Relaxed structures: Pna21 MgGeN2(010) on Fm-3m Na2Te(110)

4 cells of MgGeN2(010) on 3 of Na2Te(110), with [001] along [1-10]; the film is strained by −1.1% and −1.3% in the plane and +1.1% along its normal. The learned potential PET-MAD placed the film on the substrate, for up to three pairs of terminations. DFT then relaxed up to 6 Å on each side of the interface, with the rest of the substrate held and the rest of the film rigid, and the same atoms of each slab alone.

The strained slab of Pna21 MgGeN2(010) alone (48 Ge, 48 Mg and 96 N atoms), relaxed in r2SCAN+rVV10:
192
Lattice="5.1078 0 0 0 21.6704 0 0 0 32" pbc="T T F"
N 2.808 2.874 6.68
N 2.808 8.292 6.68
N 2.808 13.709 6.68
N 2.808 19.127 6.68
Mg 4.821 2.866 6.833
Mg 4.821 8.284 6.833
Mg 4.821 13.701 6.833
Mg 4.821 19.119 6.833
N 0.451 4.771 6.981
N 0.451 10.189 6.98
N 0.451 15.607 6.981
N 0.451 21.024 6.98
Ge 2.206 4.449 7.119
Ge 2.206 9.867 7.119
Ge 2.206 15.284 7.119
Ge 2.206 20.702 7.119
N 3.007 0.035 8.404
Mg 2.322 1.935 8.448
N 3.007 5.453 8.404
Mg 2.321 7.352 8.448
N 3.007 10.871 8.404
Mg 2.322 12.77 8.448
N 3.007 16.288 8.404
Mg 2.321 18.187 8.448
Ge 4.858 0.101 8.505
Ge 4.858 5.518 8.505
Ge 4.859 10.936 8.505
Ge 4.858 16.354 8.505
N 0.242 1.884 8.615
N 0.242 7.302 8.615
N 0.242 12.719 8.615
N 0.242 18.137 8.615
N 0.251 4.59 10.051
N 0.251 10.007 10.051
N 0.251 15.425 10.051
N 0.251 20.842 10.051
Ge 4.835 2.805 10.157
Mg 2.334 4.667 10.211
Ge 4.835 8.222 10.157
Mg 2.334 10.085 10.211
Ge 4.835 13.64 10.157
Mg 2.334 15.502 10.211
Ge 4.835 19.057 10.157
Mg 2.334 20.92 10.211
N 2.984 2.716 10.285
N 2.984 8.134 10.285
N 2.984 13.552 10.285
N 2.984 18.969 10.285
N 0.434 2.093 11.709
N 0.434 7.51 11.709
N 0.434 12.928 11.709
N 0.434 18.345 11.709
Mg 4.885 0.143 11.824
Ge 2.284 2.014 11.842
Mg 4.885 5.561 11.824
Ge 2.284 7.432 11.842
Mg 4.885 10.978 11.824
Ge 2.284 12.849 11.842
Mg 4.885 16.396 11.824
Ge 2.284 18.267 11.842
N 2.804 0.234 11.962
N 2.804 5.652 11.962
N 2.804 11.07 11.962
N 2.804 16.487 11.962
N 2.804 2.943 13.376
N 2.804 8.361 13.376
N 2.804 13.779 13.376
N 2.804 19.196 13.376
Mg 4.885 2.852 13.515
Ge 2.285 4.723 13.496
Mg 4.885 8.27 13.515
Ge 2.285 10.141 13.496
Mg 4.885 13.687 13.515
Ge 2.285 15.559 13.496
Mg 4.885 19.105 13.515
Ge 2.285 20.976 13.496
N 0.434 4.801 13.623
N 0.434 10.218 13.623
N 0.434 15.636 13.623
N 0.434 21.053 13.623
N 2.989 0.014 15.048
N 2.989 5.432 15.048
N 2.989 10.849 15.048
N 2.989 16.267 15.048
Ge 4.84 0.092 15.175
Mg 2.33 1.962 15.156
Ge 4.84 5.51 15.175
Mg 2.33 7.379 15.156
Ge 4.84 10.927 15.175
Mg 2.33 12.797 15.156
Ge 4.84 16.345 15.175
Mg 2.33 18.215 15.156
N 0.252 1.871 15.296
N 0.252 7.288 15.296
N 0.252 12.706 15.296
N 0.252 18.124 15.296
N 0.252 4.58 16.707
N 0.252 9.997 16.707
N 0.252 15.415 16.707
N 0.252 20.833 16.707
Ge 4.84 2.8 16.828
Mg 2.33 4.671 16.847
Ge 4.84 8.218 16.828
Mg 2.33 10.088 16.847
Ge 4.84 13.636 16.828
Mg 2.33 15.506 16.847
Ge 4.84 19.053 16.828
Mg 2.33 20.924 16.847
N 2.988 2.722 16.953
N 2.988 8.14 16.953
N 2.988 13.557 16.953
N 2.988 18.975 16.953
N 0.433 2.091 18.381
N 0.433 7.509 18.381
N 0.433 12.927 18.381
N 0.433 18.344 18.381
Mg 4.885 0.143 18.487
Ge 2.284 2.014 18.506
Mg 4.885 5.561 18.487
Ge 2.284 7.432 18.506
Mg 4.885 10.978 18.487
Ge 2.284 12.849 18.506
Mg 4.885 16.396 18.487
Ge 2.284 18.267 18.506
N 2.804 0.234 18.626
N 2.804 5.652 18.626
N 2.804 11.07 18.626
N 2.804 16.487 18.626
N 2.804 2.943 20.039
N 2.804 8.361 20.039
N 2.804 13.779 20.039
N 2.804 19.196 20.039
Mg 4.885 2.852 20.179
Ge 2.285 4.723 20.16
Mg 4.885 8.27 20.179
Ge 2.285 10.141 20.16
Mg 4.885 13.687 20.179
Ge 2.285 15.559 20.16
Mg 4.885 19.105 20.179
Ge 2.285 20.976 20.16
N 0.434 4.801 20.287
N 0.434 10.218 20.287
N 0.434 15.636 20.287
N 0.434 21.053 20.287
N 2.988 0.009 21.713
N 2.988 5.426 21.713
N 2.988 10.844 21.713
N 2.988 16.261 21.713
Ge 4.835 0.092 21.836
Mg 2.336 1.958 21.781
Ge 4.835 5.51 21.836
Mg 2.336 7.375 21.781
Ge 4.835 10.928 21.836
Mg 2.336 12.793 21.781
Ge 4.835 16.345 21.836
Mg 2.336 18.211 21.781
N 0.253 1.876 21.954
N 0.253 7.294 21.954
N 0.253 12.711 21.954
N 0.253 18.129 21.954
N 0.237 4.591 23.378
N 0.237 10.009 23.378
N 0.237 15.427 23.378
N 0.237 20.844 23.378
Ge 4.861 2.81 23.489
Mg 2.32 4.639 23.542
Ge 4.861 8.228 23.489
Mg 2.32 10.057 23.542
Ge 4.861 13.646 23.489
Mg 2.32 15.475 23.542
Ge 4.861 19.063 23.489
Mg 2.32 20.892 23.542
N 3.012 2.745 23.593
N 3.012 8.162 23.593
N 3.012 13.58 23.593
N 3.012 18.997 23.593
Ge 2.203 1.742 24.865
Ge 2.203 7.159 24.865
Ge 2.203 12.577 24.865
Ge 2.203 17.995 24.865
N 0.452 2.07 25.022
N 0.452 7.488 25.022
N 0.452 12.906 25.022
N 0.452 18.323 25.022
Mg 4.813 0.165 25.15
Mg 4.813 5.582 25.15
Mg 4.813 11 25.15
Mg 4.813 16.417 25.15
N 2.805 0.173 25.308
N 2.805 5.59 25.308
N 2.805 11.008 25.308
N 2.805 16.425 25.308

The interface (48 Ge, 48 Mg, 96 N, 48 Na and 24 Te atoms), relaxed in r2SCAN+rVV10:
264
Lattice="5.1078 0 0 0 21.6704 0 0 0 51.84" pbc="T T F"
Te 2.564 3.611 6.529
Te 2.564 10.834 6.529
Te 2.564 18.058 6.529
Na 0.009 1.986 6.591
Na 0.009 5.235 6.596
Na 0.009 9.209 6.591
Na 0.009 12.459 6.596
Na 0.009 16.433 6.591
Na 0.009 19.682 6.596
Te 5.107 0.002 8.969
Na 2.555 1.823 9.037
Na 2.553 5.401 9.034
Te 5.107 7.226 8.969
Na 2.555 9.046 9.037
Na 2.553 12.624 9.034
Te 5.107 14.449 8.969
Na 2.555 16.27 9.037
Na 2.553 19.847 9.034
Na 0 1.806 11.577
Te 2.554 3.612 11.577
Na 0 5.418 11.577
Na 0 9.029 11.577
Te 2.554 10.835 11.577
Na 0 12.641 11.577
Na 0 16.253 11.577
Te 2.554 18.059 11.577
Na 0 19.864 11.577
Te 0 0 14.131
Na 2.554 1.806 14.131
Na 2.554 5.418 14.131
Te 0 7.224 14.131
Na 2.554 9.029 14.131
Na 2.554 12.641 14.131
Te 0 14.447 14.131
Na 2.554 16.253 14.131
Na 2.554 19.864 14.131
Na 0 1.806 16.685
Te 2.554 3.612 16.685
Na 0 5.418 16.685
Na 0 9.029 16.685
Te 2.554 10.835 16.685
Na 0 12.641 16.685
Na 0 16.253 16.685
Te 2.554 18.059 16.685
Na 0 19.864 16.685
Te 0 0 19.239
Na 2.554 1.806 19.239
Na 2.554 5.418 19.239
Te 0 7.224 19.239
Na 2.554 9.029 19.239
Na 2.554 12.641 19.239
Te 0 14.447 19.239
Na 2.554 16.253 19.239
Na 2.554 19.864 19.239
Na 0.061 16.406 21.596
Na 5.095 1.827 21.739
Te 2.608 18.105 21.739
Na 0.038 19.858 21.708
Na 5.102 5.41 21.823
Na 5.067 12.602 21.754
Te 2.54 3.616 21.86
Na 4.992 8.981 21.865
Te 2.473 10.742 21.918
Te 0.157 14.659 23.946
Te 5.077 21.659 24.135
Na 2.515 19.83 24.247
Na 2.288 8.558 24.266
Na 2.35 1.651 24.405
Na 2.454 12.773 24.354
Na 2.829 16.367 24.39
Te 4.866 7.047 24.517
Na 3.027 4.847 24.646
N 1.683 2.621 26.621
N 1.656 18.748 26.577
N 1.87 8.112 26.703
N 1.759 13.142 26.706
Mg 0.9 15.048 26.715
Mg 0.871 20.691 26.726
Mg 0.929 4.52 26.878
Ge 3.622 8.161 26.912
Mg 1.138 9.954 26.944
N 4.041 4.427 26.975
N 4.242 9.898 27.012
N 4.001 15.228 27.045
N 4.008 20.602 27.109
Ge 3.336 2.786 27.173
Ge 3.387 13.539 27.191
Ge 3.271 18.988 27.201
N 4.044 1.678 28.418
Mg 0.995 1.776 28.441
N 4.181 7.122 28.375
Mg 1.145 7.278 28.426
N 4.016 17.893 28.439
Mg 0.96 17.963 28.414
Ge 3.566 5.394 28.514
Ge 3.631 10.72 28.541
N 4.156 12.512 28.476
Ge 3.468 16.122 28.549
N 1.715 5.287 28.63
Mg 1.082 12.567 28.556
N 1.618 16.014 28.581
N 1.621 21.499 28.598
Ge 3.47 21.57 28.552
N 1.792 10.676 28.731
N 4.255 4.622 30.051
N 4.312 10.018 30.107
N 4.215 15.439 30.097
N 4.206 20.869 30.095
Mg 3.586 2.682 30.223
Ge 1.003 4.55 30.18
Mg 3.644 8.079 30.174
Ge 1.049 9.931 30.233
Mg 3.591 13.495 30.235
Ge 0.96 15.359 30.181
Mg 3.567 18.913 30.223
Ge 0.953 20.777 30.171
N 1.495 2.744 30.289
N 1.557 8.145 30.329
N 1.514 13.586 30.33
N 1.47 18.982 30.276
N 1.504 0.029 31.711
N 1.514 5.445 31.731
N 1.508 16.29 31.715
N 1.533 10.876 31.763
Ge 1 1.819 31.855
Mg 3.6 5.366 31.874
Ge 1 7.237 31.855
Mg 3.6 10.783 31.874
Ge 1 12.655 31.855
Mg 3.6 16.201 31.874
Ge 1 18.072 31.855
Mg 3.6 21.618 31.874
N 4.257 1.897 31.983
N 4.257 7.314 31.983
N 4.257 12.732 31.983
N 4.257 18.149 31.983
N 1.704 2.528 33.408
N 1.704 7.945 33.408
N 1.704 13.363 33.408
N 1.704 18.78 33.408
Ge 3.555 2.606 33.535
Mg 1.045 4.476 33.515
Ge 3.555 8.023 33.535
Mg 1.045 9.893 33.515
Ge 3.555 13.441 33.535
Mg 1.045 15.311 33.515
Ge 3.555 18.858 33.535
Mg 1.045 20.728 33.515
N 4.075 4.384 33.656
N 4.075 9.802 33.656
N 4.075 15.22 33.656
N 4.075 20.637 33.656
N 4.075 1.676 35.067
N 4.075 7.093 35.067
N 4.075 12.511 35.067
N 4.075 17.929 35.067
Mg 1.045 1.767 35.206
Ge 3.555 5.314 35.187
Mg 1.045 7.184 35.206
Ge 3.555 10.732 35.187
Mg 1.045 12.602 35.206
Ge 3.555 16.149 35.187
Mg 1.045 18.02 35.206
Ge 3.555 21.567 35.187
N 1.703 5.236 35.313
N 1.703 10.653 35.313
N 1.703 16.071 35.313
N 1.703 21.489 35.313
N 4.255 4.605 36.74
N 4.255 10.023 36.74
N 4.255 15.44 36.74
N 4.255 20.858 36.74
Mg 3.6 2.657 36.847
Mg 3.6 8.074 36.847
Mg 3.6 13.492 36.847
Mg 3.6 18.909 36.847
Ge 1 4.528 36.866
Ge 1 9.945 36.866
Ge 1 15.363 36.866
Ge 1 20.78 36.866
N 1.519 2.748 36.985
N 1.519 8.166 36.985
N 1.519 13.583 36.985
N 1.519 19.001 36.985
N 1.519 0.039 38.399
N 1.519 5.457 38.399
N 1.519 10.875 38.399
N 1.519 16.292 38.399
Ge 1 1.819 38.519
Mg 3.6 5.366 38.538
Ge 1 7.237 38.519
Mg 3.6 10.783 38.538
Ge 1 12.655 38.519
Mg 3.6 16.201 38.538
Ge 1 18.072 38.519
Mg 3.6 21.618 38.538
N 4.257 1.897 38.646
N 4.257 7.314 38.646
N 4.257 12.732 38.646
N 4.257 18.149 38.646
N 1.704 2.528 40.071
N 1.704 7.945 40.071
N 1.704 13.363 40.071
N 1.704 18.78 40.071
Ge 3.555 2.606 40.198
Mg 1.045 4.476 40.179
Ge 3.555 8.023 40.198
Mg 1.045 9.893 40.179
Ge 3.555 13.441 40.198
Mg 1.045 15.311 40.179
Ge 3.555 18.858 40.198
Mg 1.045 20.728 40.179
N 4.075 4.384 40.319
N 4.075 9.802 40.319
N 4.075 15.22 40.319
N 4.075 20.637 40.319
N 4.064 1.679 41.733
N 4.064 7.096 41.733
N 4.064 12.514 41.733
N 4.064 17.932 41.733
Mg 1.044 1.751 41.834
Mg 1.044 7.168 41.834
Mg 1.044 12.586 41.834
Mg 1.044 18.004 41.834
Ge 3.554 5.31 41.85
Ge 3.554 10.727 41.85
Ge 3.554 16.145 41.85
Ge 3.554 21.563 41.85
N 1.704 5.22 41.976
N 1.704 10.637 41.976
N 1.704 16.055 41.976
N 1.704 21.473 41.976
N 4.258 4.597 43.405
N 4.258 10.015 43.405
N 4.258 15.432 43.405
N 4.258 20.85 43.405
Mg 3.585 2.661 43.547
Ge 0.993 4.504 43.526
Mg 3.585 8.078 43.547
Ge 0.993 9.921 43.526
Mg 3.585 13.496 43.547
Ge 0.993 15.339 43.526
Mg 3.585 18.913 43.547
Ge 0.993 20.756 43.526
N 1.534 2.732 43.639
N 1.534 8.15 43.639
N 1.534 13.568 43.639
N 1.534 18.985 43.639
Ge 0.791 1.645 44.908
Ge 0.791 7.063 44.908
Ge 0.791 12.48 44.908
Ge 0.791 17.898 44.908
N 1.537 0.006 45.044
N 1.537 5.423 45.044
N 1.537 10.841 45.044
N 1.537 16.258 45.044
Mg 3.547 0.008 45.182
Mg 3.547 5.426 45.182
Mg 3.547 10.843 45.182
Mg 3.547 16.261 45.182
N 4.234 1.894 45.331
N 4.234 7.312 45.331
N 4.234 12.729 45.331
N 4.234 18.147 45.331

The strained slab of Pna21 MgGeN2(010) alone (48 Ge, 48 Mg and 96 N atoms), relaxed in r2SCAN+rVV10:
192
Lattice="5.1078 0 0 0 21.6704 0 0 0 32" pbc="T T F"
N 1.675 2.527 6.683
N 1.675 7.945 6.683
N 1.675 13.362 6.683
N 1.675 18.78 6.683
Mg 0.992 4.416 6.832
Mg 0.992 9.834 6.832
Mg 0.992 15.251 6.832
Mg 0.992 20.669 6.832
N 4.091 4.41 6.986
N 4.091 9.828 6.986
N 4.091 15.245 6.986
N 4.091 20.663 6.986
Ge 3.345 2.765 7.099
Ge 3.345 8.183 7.099
Ge 3.345 13.6 7.099
Ge 3.345 19.018 7.099
N 4.084 1.683 8.384
N 4.084 7.101 8.384
N 4.084 12.519 8.384
N 4.084 17.936 8.384
Mg 1.027 1.761 8.463
Ge 3.541 5.33 8.495
Mg 1.027 7.179 8.463
Ge 3.541 10.748 8.495
Mg 1.027 12.597 8.463
Ge 3.541 16.165 8.495
Mg 1.027 18.014 8.463
Ge 3.541 21.583 8.495
N 1.693 5.242 8.615
N 1.693 10.659 8.615
N 1.694 16.077 8.615
N 1.694 21.494 8.615
N 4.248 4.615 10.052
N 4.248 10.033 10.053
N 4.248 15.45 10.053
N 4.248 20.868 10.053
Mg 3.593 2.666 10.184
Ge 0.992 4.524 10.168
Mg 3.593 8.083 10.184
Ge 0.992 9.941 10.168
Mg 3.593 13.501 10.184
Ge 0.992 15.359 10.168
Mg 3.593 18.919 10.184
Ge 0.992 20.777 10.168
N 1.506 2.735 10.289
N 1.506 8.153 10.289
N 1.506 13.571 10.289
N 1.506 18.988 10.289
N 1.513 0.03 11.706
N 1.513 5.448 11.706
N 1.513 10.865 11.706
N 1.513 16.283 11.706
Ge 0.997 1.817 11.83
Mg 3.598 5.363 11.849
Ge 0.997 7.234 11.83
Mg 3.598 10.78 11.849
Ge 0.997 12.652 11.83
Mg 3.598 16.198 11.849
Ge 0.997 18.069 11.83
Mg 3.598 21.616 11.849
N 4.254 1.894 11.958
N 4.254 7.311 11.958
N 4.254 12.729 11.958
N 4.254 18.147 11.958
N 1.702 2.525 13.383
N 1.702 7.942 13.383
N 1.702 13.36 13.383
N 1.702 18.778 13.383
Ge 3.553 2.603 13.509
Mg 1.042 4.473 13.49
Ge 3.553 8.02 13.509
Mg 1.042 9.89 13.49
Ge 3.553 13.438 13.509
Mg 1.042 15.308 13.49
Ge 3.553 18.855 13.509
Mg 1.042 20.726 13.49
N 4.072 4.382 13.631
N 4.072 9.799 13.631
N 4.072 15.217 13.631
N 4.072 20.634 13.631
N 4.072 1.673 15.042
N 4.072 7.091 15.042
N 4.072 12.508 15.042
N 4.072 17.926 15.042
Mg 1.042 1.764 15.181
Ge 3.552 5.311 15.162
Mg 1.042 7.182 15.181
Ge 3.552 10.729 15.162
Mg 1.042 12.599 15.181
Ge 3.552 16.146 15.162
Mg 1.042 18.017 15.181
Ge 3.552 21.564 15.162
N 1.701 5.233 15.288
N 1.701 10.651 15.288
N 1.701 16.068 15.288
N 1.701 21.486 15.288
N 4.253 4.602 16.715
N 4.253 10.02 16.715
N 4.253 15.438 16.715
N 4.253 20.855 16.715
Mg 3.598 2.654 16.822
Ge 0.997 4.525 16.84
Mg 3.598 8.071 16.822
Ge 0.997 9.943 16.84
Mg 3.598 13.489 16.822
Ge 0.997 15.36 16.84
Mg 3.598 18.907 16.822
Ge 0.997 20.778 16.84
N 1.516 2.745 16.96
N 1.516 8.163 16.96
N 1.516 13.581 16.96
N 1.516 18.998 16.96
N 1.516 0.037 18.374
N 1.516 5.454 18.374
N 1.516 10.872 18.374
N 1.516 16.289 18.374
Ge 0.997 1.817 18.494
Mg 3.598 5.363 18.513
Ge 0.997 7.234 18.494
Mg 3.598 10.78 18.513
Ge 0.997 12.652 18.494
Mg 3.598 16.198 18.513
Ge 0.997 18.069 18.494
Mg 3.598 21.616 18.513
N 4.254 1.894 18.621
N 4.254 7.311 18.621
N 4.254 12.729 18.621
N 4.254 18.147 18.621
N 1.702 2.525 20.046
N 1.702 7.942 20.046
N 1.702 13.36 20.046
N 1.702 18.778 20.046
Ge 3.553 2.603 20.173
Mg 1.042 4.473 20.154
Ge 3.553 8.02 20.173
Mg 1.042 9.89 20.154
Ge 3.553 13.438 20.173
Mg 1.042 15.308 20.154
Ge 3.553 18.855 20.173
Mg 1.042 20.726 20.154
N 4.072 4.382 20.294
N 4.072 9.799 20.294
N 4.072 15.217 20.294
N 4.072 20.634 20.294
N 4.061 1.676 21.708
N 4.061 7.094 21.708
N 4.061 12.511 21.708
N 4.061 17.929 21.708
Mg 1.041 1.748 21.809
Ge 3.551 5.307 21.825
Mg 1.041 7.166 21.809
Ge 3.551 10.725 21.825
Mg 1.041 12.583 21.809
Ge 3.551 16.142 21.825
Mg 1.041 18.001 21.809
Ge 3.551 21.56 21.825
N 1.701 5.217 21.951
N 1.701 10.634 21.951
N 1.701 16.052 21.951
N 1.701 21.47 21.951
N 4.255 4.594 23.38
N 4.255 10.012 23.38
N 4.255 15.43 23.38
N 4.255 20.847 23.38
Mg 3.582 2.658 23.522
Ge 0.99 4.501 23.501
Mg 3.582 8.075 23.522
Ge 0.99 9.918 23.501
Mg 3.582 13.493 23.522
Ge 0.99 15.336 23.501
Mg 3.582 18.91 23.522
Ge 0.99 20.754 23.501
N 1.531 2.73 23.614
N 1.531 8.147 23.614
N 1.531 13.565 23.614
N 1.531 18.982 23.614
Ge 0.789 1.642 24.883
Ge 0.789 7.06 24.883
Ge 0.789 12.478 24.883
Ge 0.789 17.895 24.883
N 1.534 0.003 25.019
N 1.534 5.42 25.019
N 1.534 10.838 25.019
N 1.534 16.256 25.019
Mg 3.544 0.005 25.157
Mg 3.544 5.423 25.157
Mg 3.544 10.84 25.157
Mg 3.544 16.258 25.157
N 4.232 1.891 25.305
N 4.232 7.309 25.305
N 4.232 12.726 25.305
N 4.232 18.144 25.305
